Relaxed structures: Pa-3 PdAs2(100) on Fm-3m NaBr(100)

1 cell of PdAs2(100) on 2 of NaBr(100), with [001] along [001]; the film is strained by −2.0% and −2.0% in the plane and +1.4% along its normal. The learned potential PET-MAD placed the film on the substrate, for up to three pairs of terminations. DFT then relaxed up to 6 Å on each side of the interface, with the rest of the substrate held and the rest of the film rigid, and the same atoms of each slab alone.

The interface (16 As, 14 Br, 14 Na and 8 Pd atoms), relaxed in r2SCAN+rVV10:
52
Lattice="4.165 4.165 0 -4.165 4.165 0 0 0 44.8" pbc="T T F"
Br -2.081 6.242 6.8
Br 2.084 6.242 6.8
Na -4.162 4.162 6.929
Na 0.003 4.162 6.929
Na -2.074 2.085 9.791
Br 0 4.162 9.828
Na -2.074 6.25 9.791
Br 0 8.327 9.828
Na 0 0 12.761
Br -2.083 2.083 12.761
Br 2.083 2.083 12.761
Na 0 4.165 12.761
Br 0 0 15.706
Na -2.082 2.082 15.706
Na 2.083 2.083 15.706
Br 0 4.165 15.706
Na 0 0 18.651
Br -2.082 2.082 18.651
Br 2.083 2.083 18.651
Na 0 4.165 18.651
Na -2.063 2.094 21.617
Na 2.087 2.111 21.604
Br -4.145 4.179 21.569
Br 0.004 4.194 21.573
Na 0.042 0.047 24.441
Na 0.021 4.231 24.454
Br -2.018 2.109 24.594
Br 2.081 2.177 24.564
As -3.688 3.75 27.437
As -0.532 4.758 27.434
Pd 1.532 1.623 28.266
Pd 1.505 5.816 28.265
As -0.568 2.805 28.809
As 2.685 3.716 28.807
As -2.751 4.757 30.46
As 0.469 5.703 30.458
Pd -0.642 3.629 31.177
Pd 3.505 3.647 31.176
As 1.436 2.511 31.894
As 2.386 5.726 31.894
As -0.649 4.61 33.494
As 0.319 7.806 33.495
Pd 1.433 1.554 34.219
Pd 1.43 5.722 34.218
As -0.656 2.684 34.935
As 2.558 3.635 34.935
As -2.712 4.836 36.638
As 0.544 5.74 36.637
Pd -0.607 3.633 37.187
Pd 3.51 3.684 37.185
As 1.47 2.63 38.027
As 2.507 5.757 38.021

The strained slab of Pa-3 PdAs2(100) alone (16 As and 8 Pd atoms), relaxed in r2SCAN+rVV10:
24
Lattice="4.165 4.165 0 -4.165 4.165 0 0 0 24" pbc="T T F"
As -3.617 3.823 6.704
As -0.476 4.847 6.704
Pd 1.588 1.687 7.576
Pd 1.553 5.887 7.576
As -0.521 2.886 8.088
As 2.752 3.778 8.088
As -2.708 4.809 9.762
As 0.51 5.756 9.762
Pd -0.6 3.683 10.481
Pd 3.549 3.7 10.481
As 1.48 2.566 11.195
As 2.432 5.78 11.195
As -0.596 4.673 12.797
As 0.373 7.869 12.797
Pd 1.486 1.617 13.522
Pd 1.483 5.785 13.521
As -0.602 2.746 14.238
As 2.611 3.697 14.238
As -2.659 4.899 15.941
As 0.597 5.803 15.94
Pd -0.554 3.696 16.49
Pd 3.563 3.746 16.488
As -1.605 1.655 17.324
As 1.523 2.692 17.329
